Relaxed structures: F-43m ZnSe(100) on P21/m HfSe3(001)

4 cells of ZnSe(100) on 3 of HfSe3(001), with [010] along [100]; the film is strained by −1.1% and −4.8% in the plane and +3.4% along its normal. The learned potential PET-MAD placed the film on the substrate, for up to three pairs of terminations. DFT then relaxed up to 6 Å on each side of the interface, with the rest of the substrate held and the rest of the film rigid, and the same atoms of each slab alone.

The strained slab of F-43m ZnSe(100) alone (28 Se and 28 Zn atoms), relaxed in r2SCAN+rVV10:
56
Lattice="0 5.3766 0 -11.1691 0 0 0 0 32" pbc="T T F"
Zn -7.692 2.089 7.037
Zn -2.107 2.088 7.037
Se -9.282 0.533 7.189
Se -3.696 0.532 7.189
Se -6.1 3.64 7.189
Se -0.515 3.639 7.188
Zn -10.487 2.085 8.687
Zn -4.901 2.084 8.687
Zn -7.693 4.774 8.707
Zn -2.107 4.773 8.707
Se -6.305 0.757 10.172
Se -0.721 0.757 10.173
Se -9.079 3.411 10.171
Se -3.495 3.412 10.172
Zn -7.692 2.086 11.638
Zn -2.107 2.086 11.638
Zn -10.483 4.773 11.614
Zn -4.899 4.773 11.614
Se -9.089 0.742 13.08
Se -3.504 0.742 13.08
Se -6.296 3.43 13.08
Se -0.712 3.43 13.08
Zn -10.485 2.086 14.539
Zn -4.9 2.086 14.539
Zn -7.693 4.774 14.539
Zn -2.108 4.774 14.539
Se -6.296 0.742 15.998
Se -0.712 0.742 15.998
Se -9.089 3.43 15.998
Se -3.504 3.43 15.998
Zn -7.693 2.086 17.457
Zn -2.108 2.086 17.457
Zn -10.485 4.774 17.457
Zn -4.9 4.774 17.457
Se -9.089 0.742 18.916
Se -3.504 0.742 18.916
Se -6.296 3.43 18.916
Se -0.712 3.43 18.916
Zn -10.485 2.086 20.375
Zn -4.9 2.086 20.375
Zn -7.693 4.774 20.375
Zn -2.108 4.774 20.375
Se -6.291 0.756 21.83
Se -0.706 0.756 21.83
Se -9.095 3.417 21.831
Se -3.511 3.417 21.831
Zn -7.692 2.087 23.314
Zn -2.108 2.087 23.314
Zn -10.484 4.776 23.294
Zn -4.9 4.776 23.294
Se -8.897 0.537 24.814
Se -3.312 0.537 24.814
Se -6.493 3.644 24.812
Se -0.908 3.644 24.812
Zn -10.487 2.092 24.963
Zn -4.903 2.092 24.963

The interface (18 Hf, 82 Se and 28 Zn atoms), relaxed in r2SCAN+rVV10:
128
Lattice="0 5.3766 0 -11.1691 0 0 0 0 64" pbc="T T F"
Se -10.245 2.143 7.498
Se -6.521 2.143 7.498
Se -2.799 2.143 7.498
Se -10.237 5.163 7.477
Se -6.514 5.163 7.477
Se -2.791 5.163 7.477
Hf -8.38 0.96 9.098
Hf -4.656 0.96 9.098
Hf -0.933 0.96 9.098
Se -8.377 3.65 10.088
Se -4.654 3.65 10.088
Se -0.93 3.65 10.088
Se -10.239 0.956 11.068
Se -6.516 0.956 11.068
Se -2.793 0.956 11.068
Hf -10.238 3.645 12.055
Hf -6.515 3.645 12.055
Hf -2.792 3.645 12.055
Se -8.377 2.452 13.653
Se -4.654 2.452 13.653
Se -0.931 2.452 13.653
Se -8.377 4.816 13.685
Se -4.654 4.816 13.685
Se -0.931 4.816 13.685
Se -10.238 1.014 16.896
Se -6.515 1.014 16.896
Se -2.792 1.014 16.896
Se -10.238 3.378 16.928
Se -6.515 3.378 16.928
Se -2.792 3.378 16.928
Hf -8.377 2.184 18.525
Hf -4.654 2.184 18.525
Hf -0.931 2.184 18.525
Se -8.377 4.875 19.504
Se -4.654 4.875 19.504
Se -0.931 4.875 19.504
Se -10.238 2.185 20.492
Se -6.515 2.185 20.492
Se -2.792 2.185 20.492
Hf -10.238 4.876 21.471
Hf -6.515 4.876 21.471
Hf -2.792 4.876 21.471
Se -8.377 0.67 23.1
Se -4.654 0.67 23.1
Se -0.931 0.67 23.1
Se -8.377 3.683 23.068
Se -4.654 3.683 23.068
Se -0.931 3.683 23.068
Se -10.238 2.244 26.311
Se -6.515 2.244 26.311
Se -2.792 2.244 26.311
Se -10.238 4.609 26.343
Se -6.515 4.609 26.343
Se -2.792 4.609 26.343
Hf -8.377 3.415 27.941
Hf -4.654 3.415 27.941
Hf -0.931 3.415 27.941
Se -8.369 0.724 28.923
Se -4.662 0.729 28.923
Se -0.93 0.721 28.913
Se -10.236 3.413 29.905
Se -6.515 3.413 29.914
Se -2.794 3.414 29.904
Hf -10.236 0.718 30.877
Hf -6.515 0.725 30.901
Hf -2.794 0.724 30.876
Se -0.924 1.96 32.389
Se -8.393 1.925 32.475
Se -4.64 1.892 32.531
Se -4.65 4.906 32.496
Se -8.374 4.94 32.553
Se -0.937 4.979 32.561
Se -6.511 3.089 35.618
Se -0.95 3.057 35.685
Zn -11.053 2.06 37.443
Zn -5.464 2.071 37.383
Zn -7.575 4.086 37.384
Zn -1.986 4.087 37.444
Se -6.519 0.39 38.796
Se -0.935 0.384 38.845
Se -9.302 3.08 38.778
Se -3.739 3.07 38.782
Zn -7.933 1.716 40.261
Zn -2.367 1.721 40.276
Zn -10.675 4.424 40.277
Zn -5.11 4.434 40.26
Se -9.307 0.389 41.738
Se -3.735 0.38 41.739
Se -6.521 3.074 41.712
Se -0.936 3.072 41.716
Zn -10.71 1.728 43.183
Zn -5.125 1.728 43.183
Zn -7.917 4.417 43.183
Zn -2.333 4.417 43.183
Se -6.521 0.384 44.642
Se -0.937 0.384 44.642
Se -9.313 3.073 44.642
Se -3.729 3.073 44.642
Zn -7.917 1.728 46.101
Zn -2.333 1.728 46.101
Zn -10.71 4.417 46.101
Zn -5.125 4.417 46.101
Se -9.313 0.384 47.56
Se -3.729 0.384 47.56
Se -6.521 3.073 47.56
Se -0.937 3.073 47.56
Zn -10.71 1.728 49.019
Zn -5.125 1.728 49.019
Zn -7.917 4.417 49.019
Zn -2.333 4.417 49.019
Se -6.521 0.384 50.478
Se -0.937 0.384 50.478
Se -9.313 3.073 50.478
Se -3.729 3.073 50.478
Zn -7.899 1.719 51.934
Zn -2.314 1.719 51.934
Zn -10.726 4.427 51.933
Zn -5.141 4.427 51.933
Se -9.314 0.388 53.391
Se -3.729 0.388 53.391
Se -6.521 3.074 53.422
Se -0.936 3.074 53.422
Zn -10.377 2.059 54.791
Zn -4.793 2.059 54.791
Zn -8.244 4.095 54.788
Zn -2.659 4.095 54.788
Se -9.312 3.082 56.537
Se -3.727 3.082 56.537

The strained slab of F-43m ZnSe(100) alone (28 Se and 28 Zn atoms), relaxed in r2SCAN+rVV10:
56
Lattice="0 5.3766 0 -11.1691 0 0 0 0 34.56" pbc="T T F"
Se -6.52 3.066 6.824
Se -0.939 3.066 6.823
Zn -11.052 2.062 8.588
Zn -5.467 2.06 8.588
Zn -7.571 4.075 8.588
Zn -1.986 4.077 8.588
Se -6.519 0.379 9.996
Se -0.934 0.38 9.995
Se -9.312 3.068 9.957
Se -3.727 3.068 9.958
Zn -7.941 1.711 11.446
Zn -2.356 1.711 11.447
Zn -10.684 4.423 11.447
Zn -5.1 4.423 11.447
Se -9.312 0.378 12.915
Se -3.728 0.378 12.915
Se -6.52 3.066 12.891
Se -0.935 3.067 12.891
Zn -10.709 1.722 14.359
Zn -5.124 1.722 14.359
Zn -7.917 4.41 14.359
Zn -2.332 4.41 14.359
Se -6.521 0.378 15.818
Se -0.936 0.378 15.818
Se -9.313 3.066 15.818
Se -3.728 3.066 15.818
Zn -7.917 1.722 17.277
Zn -2.332 1.722 17.277
Zn -10.709 4.41 17.277
Zn -5.124 4.41 17.277
Se -9.313 0.378 18.736
Se -3.728 0.378 18.736
Se -6.521 3.066 18.736
Se -0.936 3.066 18.736
Zn -10.709 1.722 20.195
Zn -5.124 1.722 20.195
Zn -7.917 4.41 20.195
Zn -2.332 4.41 20.195
Se -6.521 0.378 21.654
Se -0.936 0.378 21.654
Se -9.313 3.066 21.654
Se -3.728 3.066 21.654
Zn -7.898 1.712 23.11
Zn -2.314 1.712 23.11
Zn -10.725 4.42 23.109
Zn -5.141 4.42 23.109
Se -9.313 0.381 24.567
Se -3.729 0.381 24.567
Se -6.52 3.067 24.598
Se -0.935 3.067 24.598
Zn -10.377 2.053 25.968
Zn -4.792 2.053 25.968
Zn -8.243 4.088 25.964
Zn -2.659 4.088 25.964
Se -9.312 3.075 27.713
Se -3.727 3.075 27.713
